Relaxed structures: C2/m Ga2O3(100) on Pbam Bi2Al4O9(010)

5 cells of Ga2O3(100) on 2 of Bi2Al4O9(010), with [001] along [001]; the film is strained by +1.3% and −2.2% in the plane and +0.8% along its normal. The learned potential PET-MAD placed the film on the substrate, for up to three pairs of terminations. DFT then relaxed up to 6 Å on each side of the interface, with the rest of the substrate held and the rest of the film rigid, and the same atoms of each slab alone.

The interface (40 Al, 20 Bi, 80 Ga and 210 O atoms), relaxed in r2SCAN+rVV10:
350
Lattice="5.6766 0 0 0 15.3909 0 0 0 60.48" pbc="T T F"
Bi 5.572 1.95 7.545
Bi 5.572 9.645 7.545
O 1.671 2.85 7.791
O 1.671 10.545 7.791
O 4.438 3.17 8.718
O 4.438 10.865 8.718
Al 2.818 2.617 9.076
Al 2.818 10.312 9.076
O 0.07 0.734 9.302
O 0.07 8.43 9.302
O 2.887 0.828 9.364
O 2.887 8.524 9.364
Al 1.49 7.62 10.23
Al 4.265 7.638 10.238
Al 1.49 15.315 10.23
Al 4.265 15.334 10.238
O 2.351 3.442 10.547
O 2.351 11.138 10.547
O 2.864 6.432 10.608
O 2.864 14.128 10.608
O 0.027 6.534 10.691
O 0.027 14.229 10.691
Bi 0.128 2.687 11.433
Al 2.767 4.877 11.448
Bi 0.128 10.382 11.433
Al 2.767 12.573 11.448
O 1.446 0.922 11.785
O 4.269 0.934 11.776
O 1.446 8.617 11.785
O 4.269 8.629 11.776
O 4.231 4.781 12.474
O 4.231 12.477 12.474
O 1.386 4.856 12.565
O 1.386 12.552 12.565
Bi 5.615 6.415 12.833
Bi 5.615 14.111 12.833
Al 2.868 1.151 12.86
Al 2.868 8.847 12.86
O 2.83 2.782 13.486
O 2.83 10.477 13.486
O 0 2.746 13.62
O 0 10.442 13.62
O 2.838 0 14.175
Al 1.477 3.848 14.175
Al 4.199 3.848 14.175
O 2.838 7.695 14.175
Al 1.477 11.543 14.175
Al 4.199 11.543 14.175
O 0 4.949 14.729
O 0 12.645 14.729
O 2.838 4.905 14.881
O 2.838 12.601 14.881
Bi 0 1.285 15.512
Al 2.838 6.551 15.488
Bi 0 8.98 15.512
Al 2.838 14.246 15.488
O 1.421 2.874 15.845
O 4.256 2.874 15.845
O 1.421 10.569 15.845
O 4.256 10.569 15.845
O 1.421 6.722 16.556
O 4.256 6.722 16.556
O 1.421 14.417 16.556
O 4.256 14.417 16.556
Al 2.838 2.703 16.912
Bi 0 5.132 16.888
Al 2.838 10.398 16.912
Bi 0 12.828 16.888
O 2.838 1.058 17.52
O 2.838 8.753 17.52
O 0 1.102 17.671
O 0 8.797 17.671
Al 1.477 0 18.226
Al 4.199 0 18.226
O 2.838 3.848 18.226
Al 1.477 7.695 18.226
Al 4.199 7.695 18.226
O 2.838 11.543 18.226
O 0 6.594 18.78
O 0 14.289 18.78
O 2.838 6.638 18.931
O 2.838 14.333 18.931
Al 2.838 4.992 19.539
Al 2.838 12.688 19.539
Bi 0 2.563 19.563
Bi 0 10.259 19.563
O 1.421 0.974 19.895
O 4.256 0.974 19.895
O 1.421 8.669 19.895
O 4.256 8.669 19.895
O 1.421 4.821 20.607
O 4.256 4.821 20.607
O 1.421 12.517 20.607
O 4.256 12.517 20.607
Bi 0 6.411 20.939
Bi 0 14.106 20.939
Al 2.838 1.145 20.963
Al 2.838 8.84 20.963
O 2.838 2.79 21.571
O 2.838 10.486 21.571
O 0 2.746 21.722
O 0 10.442 21.722
O 2.838 0 22.276
Al 1.477 3.848 22.276
Al 4.199 3.848 22.276
O 2.838 7.695 22.276
Al 1.477 11.543 22.276
Al 4.199 11.543 22.276
O 5.658 4.944 22.86
O 5.662 12.632 22.862
O 2.838 4.9 22.968
O 2.84 12.604 22.982
Bi 0.044 1.29 23.624
Al 2.8 6.535 23.569
Al 2.798 14.244 23.59
Bi 0.071 8.997 23.663
O 4.273 2.842 23.894
O 4.277 10.527 23.914
O 1.439 2.911 23.982
O 1.461 10.621 24.029
O 4.211 6.751 24.636
O 1.404 6.739 24.655
O 1.385 14.473 24.663
O 4.203 14.464 24.676
Al 2.899 2.824 25.016
Bi 5.543 5.007 25.033
Bi 5.563 12.715 25.043
Al 2.926 10.498 25.072
O 5.614 1.176 25.77
O 2.781 1.27 25.846
O 5.638 8.827 25.82
O 2.801 8.904 25.865
O 3.33 4.21 25.993
O 3.428 11.87 26.064
Al 1.368 0.074 26.204
Al 4.146 0.079 26.218
Al 1.397 7.684 26.202
Al 4.163 7.703 26.198
O 5.556 6.742 26.952
O 2.765 6.784 27.129
O 2.723 14.569 27.053
O 5.55 14.623 27.123
Al 2.787 12.81 27.394
Al 2.827 4.979 27.479
O 1.15 12.187 27.54
O 1.224 4.41 27.864
O 3.921 4.683 28.863
Bi 0.108 5.791 28.872
O 3.746 12.916 28.898
Bi 0.149 13.426 28.872
O 2.239 2.537 30.819
Ga 3.5 4.091 30.845
O 2.191 14.862 30.838
O 4.74 2.526 30.868
O 2.178 5.678 30.924
O 2.214 8.691 30.914
O 4.702 8.665 30.926
O 2.189 11.703 30.922
Ga 3.406 13.259 30.906
O 4.721 14.889 30.888
O 4.75 11.693 30.988
Ga 3.468 1.02 31.116
O 4.734 5.678 31.156
Ga 3.428 7.184 31.25
Ga 3.465 10.217 31.179
Ga 0.66 2.538 31.791
Ga 0.624 8.7 31.863
Ga 0.645 11.745 31.944
Ga 0.637 14.872 31.875
Ga 0.687 5.621 32.059
O 0.664 1.023 32.876
O 0.682 4.019 32.92
O 3.434 4.066 32.924
O 0.658 10.198 32.941
O 0.66 13.327 32.894
O 3.442 13.313 32.917
O 3.438 0.997 33.001
O 0.68 7.21 32.964
O 3.434 7.169 33.112
O 3.448 10.217 33.066
Ga 3.469 2.56 33.968
Ga 3.482 5.554 33.997
Ga 3.475 11.813 33.982
Ga 3.47 14.827 33.967
Ga 3.473 8.705 34.106
Ga 0.539 1.005 34.837
O 5.03 2.531 34.919
Ga 0.551 4.046 34.865
O 5.064 5.595 34.896
Ga 0.537 7.16 34.888
Ga 0.536 10.24 34.875
O 5.048 11.791 34.902
Ga 0.551 13.326 34.852
O 5.043 14.853 34.891
O 1.932 2.532 35.022
O 1.934 5.601 35.021
O 5.046 8.7 34.993
O 1.932 11.789 35.015
O 1.932 14.849 35.009
O 1.912 8.705 35.062
O 0.775 0.989 36.847
O 0.775 4.067 36.847
O 0.775 7.145 36.847
O 0.775 10.223 36.847
O 0.775 13.302 36.847
O 3.349 1.019 36.959
Ga 2.171 2.559 37.009
O 3.349 4.097 36.959
Ga 2.171 5.637 37.009
O 3.349 7.175 36.959
Ga 2.171 8.715 37.009
O 3.349 10.254 36.959
Ga 2.171 11.793 37.009
O 3.349 13.332 36.959
Ga 2.171 14.871 37.009
Ga 4.917 1.001 37.889
Ga 4.917 4.079 37.889
Ga 4.917 7.157 37.889
Ga 4.917 10.235 37.889
Ga 4.917 13.313 37.889
O 2.02 2.547 38.947
O 4.949 2.539 38.909
O 2.02 5.625 38.947
O 4.949 5.617 38.909
O 2.02 8.703 38.947
O 4.949 8.695 38.909
O 2.02 11.781 38.947
O 4.949 11.774 38.909
O 2.02 14.859 38.947
O 4.949 14.852 38.909
Ga 2.051 1.007 39.968
Ga 2.051 4.085 39.968
Ga 2.051 7.163 39.968
Ga 2.051 10.242 39.968
Ga 2.051 13.32 39.968
Ga 4.797 2.528 40.847
Ga 4.797 5.606 40.847
Ga 4.797 8.685 40.847
Ga 4.797 11.763 40.847
Ga 4.797 14.841 40.847
O 3.62 0.989 40.897
O 3.62 4.067 40.897
O 3.62 7.145 40.897
O 3.62 10.224 40.897
O 3.62 13.302 40.897
O 0.515 1.018 41.008
O 0.515 4.096 41.008
O 0.515 7.174 41.008
O 0.515 10.252 41.008
O 0.515 13.331 41.008
O 5.027 2.528 42.834
O 5.027 5.606 42.834
O 5.027 8.684 42.834
O 5.027 11.763 42.834
O 5.027 14.841 42.834
O 1.924 2.558 42.945
O 1.924 5.636 42.945
O 1.924 8.714 42.945
O 1.924 11.793 42.945
O 1.924 14.871 42.945
Ga 0.747 1.019 42.996
Ga 0.747 4.098 42.996
Ga 0.747 7.176 42.996
Ga 0.747 10.254 42.996
Ga 0.747 13.332 42.996
Ga 3.492 2.54 43.876
Ga 3.492 5.618 43.876
Ga 3.492 8.696 43.876
Ga 3.492 11.774 43.876
Ga 3.492 14.852 43.876
O 0.596 1.008 44.934
O 3.525 1 44.896
O 0.596 4.086 44.934
O 3.525 4.078 44.896
O 0.596 7.164 44.934
O 3.525 7.157 44.896
O 0.596 10.242 44.934
O 3.525 10.235 44.896
O 0.596 13.32 44.934
O 3.525 13.313 44.896
Ga 0.626 2.546 45.955
Ga 0.626 5.624 45.955
Ga 0.626 8.703 45.955
Ga 0.626 11.781 45.955
Ga 0.626 14.859 45.955
Ga 3.373 0.989 46.834
Ga 3.373 4.067 46.834
Ga 3.373 7.146 46.834
Ga 3.373 10.224 46.834
Ga 3.373 13.302 46.834
O 2.195 2.528 46.884
O 2.195 5.606 46.884
O 2.195 8.684 46.884
O 2.195 11.763 46.884
O 2.195 14.841 46.884
O 4.767 2.557 46.995
O 4.767 5.635 46.995
O 4.767 8.713 46.995
O 4.767 11.792 46.995
O 4.767 14.87 46.995
O 3.617 1.008 48.809
O 3.617 4.086 48.809
O 3.617 7.164 48.809
O 3.617 10.242 48.809
O 3.617 13.321 48.809
O 0.478 1.011 48.896
O 0.478 4.089 48.896
O 0.478 7.167 48.896
O 0.478 10.245 48.896
O 0.478 13.323 48.896
Ga 4.989 2.549 49.005
Ga 4.989 5.627 49.005
Ga 4.989 8.705 49.005
Ga 4.989 11.784 49.005
Ga 4.989 14.862 49.005
Ga 2.057 1.01 49.783
Ga 2.057 4.088 49.783
Ga 2.057 7.166 49.783
Ga 2.057 10.245 49.783
Ga 2.057 13.323 49.783
O 2.088 2.549 50.779
O 2.088 5.628 50.779
O 2.088 8.706 50.779
O 2.088 11.784 50.779
O 2.088 14.862 50.779
O 4.882 2.55 50.961
O 4.882 5.628 50.961
O 4.882 8.706 50.961
O 4.882 11.784 50.961
O 4.882 14.862 50.961
Ga 4.894 1.01 52.009
Ga 4.894 4.088 52.009
Ga 4.894 7.167 52.009
Ga 4.894 10.245 52.009
Ga 4.894 13.323 52.009
Ga 2.062 2.548 52.671
Ga 2.062 5.626 52.671
Ga 2.062 8.704 52.671
Ga 2.062 11.782 52.671
Ga 2.062 14.86 52.671
O 0.827 1.008 52.919
O 3.293 1.01 52.937
O 0.827 4.087 52.919
O 3.293 4.088 52.937
O 0.827 7.165 52.919
O 3.293 7.166 52.937
O 0.827 10.243 52.919
O 3.293 10.244 52.937
O 0.827 13.321 52.919
O 3.293 13.322 52.937

The strained slab of C2/m Ga2O3(100) alone (80 Ga and 120 O atoms), relaxed in r2SCAN+rVV10:
200
Lattice="5.6766 0 0 0 15.3909 0 0 0 35.84" pbc="T T F"
O 2.234 2.546 6.912
O 4.704 2.546 6.932
O 2.234 5.624 6.912
O 4.704 5.624 6.932
O 2.234 8.702 6.912
O 4.704 8.702 6.932
O 2.234 11.78 6.912
O 4.704 11.78 6.932
O 2.234 14.858 6.912
O 4.704 14.858 6.932
Ga 3.466 1.007 7.167
Ga 3.467 4.085 7.167
Ga 3.466 7.163 7.167
Ga 3.467 10.241 7.167
Ga 3.467 13.319 7.167
Ga 0.636 2.546 7.843
Ga 0.636 5.624 7.843
Ga 0.636 8.702 7.843
Ga 0.636 11.78 7.843
Ga 0.636 14.858 7.843
O 0.65 1.007 8.887
O 0.649 4.085 8.888
O 0.649 7.163 8.888
O 0.65 10.241 8.888
O 0.65 13.319 8.887
O 3.445 1.006 9.057
O 3.445 4.084 9.057
O 3.445 7.162 9.057
O 3.445 10.24 9.057
O 3.445 13.318 9.057
Ga 3.476 2.544 10.05
Ga 3.476 5.623 10.05
Ga 3.476 8.701 10.05
Ga 3.476 11.779 10.05
Ga 3.476 14.857 10.05
Ga 0.544 1.007 10.845
Ga 0.544 4.085 10.845
Ga 0.544 7.163 10.845
Ga 0.544 10.241 10.845
Ga 0.544 13.319 10.845
O 5.053 2.545 10.939
O 5.053 5.623 10.939
O 5.053 8.702 10.939
O 5.053 11.78 10.939
O 5.053 14.858 10.939
O 1.918 2.548 11.03
O 1.917 5.626 11.03
O 1.917 8.704 11.03
O 1.918 11.782 11.03
O 1.917 14.86 11.03
O 0.764 0.996 12.848
O 0.764 4.074 12.848
O 0.764 7.153 12.848
O 0.764 10.231 12.848
O 0.764 13.309 12.848
O 3.338 1.026 12.959
Ga 2.16 2.566 13.01
O 3.338 4.104 12.959
Ga 2.16 5.644 13.01
O 3.338 7.183 12.959
Ga 2.16 8.722 13.01
O 3.338 10.261 12.959
Ga 2.16 11.8 13.01
O 3.338 13.339 12.959
Ga 2.16 14.879 13.01
Ga 4.906 1.008 13.889
Ga 4.906 4.086 13.889
Ga 4.906 7.164 13.889
Ga 4.906 10.242 13.889
Ga 4.906 13.321 13.889
O 4.939 2.547 14.91
O 2.009 2.554 14.947
O 2.009 5.632 14.947
O 4.939 5.625 14.91
O 2.009 8.71 14.947
O 4.939 8.703 14.91
O 2.009 11.788 14.947
O 4.939 11.781 14.91
O 2.009 14.867 14.947
O 4.939 14.859 14.91
Ga 2.04 1.014 15.968
Ga 2.04 4.093 15.968
Ga 2.04 7.171 15.968
Ga 2.04 10.249 15.968
Ga 2.04 13.327 15.968
Ga 4.786 2.536 16.847
Ga 4.786 5.614 16.847
Ga 4.786 8.692 16.847
Ga 4.786 11.77 16.847
Ga 4.786 14.848 16.847
O 3.609 0.996 16.898
O 3.609 4.074 16.898
O 3.609 7.153 16.898
O 3.609 10.231 16.898
O 3.609 13.309 16.898
O 0.504 1.025 17.009
O 0.504 4.104 17.009
O 0.504 7.182 17.009
O 0.504 10.26 17.009
O 0.504 13.338 17.009
O 5.016 2.535 18.835
O 5.016 5.613 18.835
O 5.016 8.692 18.835
O 5.016 11.77 18.835
O 5.016 14.848 18.835
O 1.913 2.565 18.946
O 1.913 5.644 18.946
O 1.913 8.722 18.946
O 1.913 11.8 18.946
O 1.913 14.878 18.946
Ga 0.736 1.027 18.997
Ga 0.736 4.105 18.997
Ga 0.736 7.183 18.997
Ga 0.736 10.261 18.997
Ga 0.736 13.339 18.997
Ga 3.481 2.547 19.876
Ga 3.481 5.625 19.876
Ga 3.481 8.703 19.876
Ga 3.481 11.781 19.876
Ga 3.481 14.86 19.876
O 0.585 1.015 20.934
O 3.514 1.007 20.897
O 0.585 4.093 20.934
O 3.514 4.086 20.897
O 0.585 7.171 20.934
O 3.514 7.164 20.897
O 0.585 10.249 20.934
O 3.514 10.242 20.897
O 0.585 13.328 20.934
O 3.514 13.32 20.897
Ga 0.615 2.553 21.955
Ga 0.615 5.632 21.955
Ga 0.615 8.71 21.955
Ga 0.615 11.788 21.955
Ga 0.615 14.866 21.955
Ga 3.362 0.996 22.834
Ga 3.362 4.075 22.834
Ga 3.362 7.153 22.834
Ga 3.362 10.231 22.834
Ga 3.362 13.309 22.834
O 2.184 2.535 22.885
O 2.184 5.614 22.885
O 2.184 8.692 22.885
O 2.184 11.77 22.885
O 2.184 14.848 22.885
O 4.756 2.564 22.995
O 4.756 5.643 22.995
O 4.756 8.721 22.995
O 4.756 11.799 22.995
O 4.756 14.877 22.995
O 3.606 1.015 24.81
O 3.606 4.094 24.81
O 3.606 7.172 24.81
O 3.606 10.25 24.81
O 3.606 13.328 24.81
O 0.468 1.018 24.897
O 0.468 4.096 24.897
O 0.468 7.175 24.897
O 0.468 10.253 24.897
O 0.468 13.331 24.897
Ga 4.978 2.556 25.006
Ga 4.978 5.635 25.006
Ga 4.978 8.713 25.006
Ga 4.978 11.791 25.006
Ga 4.978 14.869 25.006
Ga 2.046 1.017 25.784
Ga 2.046 4.096 25.784
Ga 2.046 7.174 25.784
Ga 2.046 10.252 25.784
Ga 2.046 13.33 25.784
O 2.077 2.557 26.779
O 2.077 5.635 26.779
O 2.077 8.713 26.779
O 2.077 11.791 26.779
O 2.077 14.869 26.779
O 4.871 2.557 26.962
O 4.871 5.635 26.962
O 4.871 8.713 26.962
O 4.871 11.791 26.962
O 4.871 14.87 26.962
Ga 4.883 1.018 28.01
Ga 4.883 4.096 28.01
Ga 4.883 7.174 28.01
Ga 4.883 10.252 28.01
Ga 4.883 13.33 28.01
Ga 2.052 2.555 28.672
Ga 2.052 5.633 28.672
Ga 2.052 8.711 28.672
Ga 2.052 11.789 28.672
Ga 2.052 14.867 28.672
O 0.816 1.016 28.919
O 3.282 1.017 28.937
O 0.816 4.094 28.919
O 3.282 4.095 28.937
O 0.816 7.172 28.919
O 3.282 7.173 28.937
O 0.816 10.25 28.919
O 3.282 10.252 28.937
O 0.816 13.328 28.919
O 3.282 13.33 28.937
